Relaxed structures: R-3m Sb(0001) on R3m Sb2TeSe2(0001)

1 cell of Sb(0001) on 1 of Sb2TeSe2(0001), with [2-1-10] along [1-210]; the film is strained by −5.0% and −5.0% in the plane and +7.1% along its normal. The learned potential PET-MAD placed the film on the substrate, for up to three pairs of terminations. DFT then relaxed up to 6 Å on each side of the interface, with the rest of the substrate held and the rest of the film rigid, and the same atoms of each slab alone.

The interface (14 Sb, 6 Se and 3 Te atoms), relaxed in r2SCAN+rVV10:
23
Lattice="4.1135 0 0 -2.0567 3.5624 0 0 0 57.6" pbc="T T F"
Se 0.005 2.375 6.995
Sb -2.054 3.562 8.49
Se 2.062 1.19 10.321
Sb 0 2.375 12.169
Te 0 0 13.939
Se 2.057 1.188 16.927
Sb 0 2.375 18.434
Se 0 0 20.241
Sb 2.057 1.188 22.088
Te 0 2.375 23.858
Se 0 0 26.846
Sb 2.057 1.188 28.353
Se 0 2.374 30.194
Sb 0 0.001 32.004
Te 2.055 1.189 33.788
Sb -0.001 2.367 36.732
Sb 2.052 3.556 38.336
Sb 2.027 1.194 40.876
Sb -0.037 2.386 42.479
Sb 4.077 0.011 44.901
Sb 2.019 1.201 46.506
Sb -0.04 2.385 49.013
Sb 4.072 0.01 50.624

The slab of R3m Sb2TeSe2(0001) alone (6 Sb, 6 Se and 3 Te atoms), relaxed in r2SCAN+rVV10:
15
Lattice="4.1135 0 0 -2.0567 3.5624 0 0 0 40.32" pbc="T T F"
Se 0.005 2.375 6.768
Sb -2.054 3.562 8.263
Se 2.062 1.19 10.094
Sb 0 2.375 11.943
Te 0 0 13.712
Se 2.057 1.188 16.701
Sb 0 2.375 18.207
Se 0 0 20.014
Sb 2.057 1.188 21.862
Te 0 2.375 23.631
Se 0 0 26.62
Sb 2.057 1.188 28.126
Se -0.005 2.377 29.963
Sb 4.106 0.002 31.794
Te 2.049 1.19 33.562

The strained slab of R-3m Sb(0001) alone (8 Sb atoms), relaxed in r2SCAN+rVV10:
8
Lattice="4.1135 0 0 -2.0567 3.5624 0 0 0 26.88" pbc="T T F"
Sb 0.016 2.348 6.481
Sb 2.071 3.537 8.079
Sb 2.056 1.169 10.635
Sb -0.006 2.359 12.232
Sb 2.051 3.547 14.654
Sb 2.05 1.175 16.259
Sb -0.01 2.359 18.766
Sb 2.046 3.546 20.377
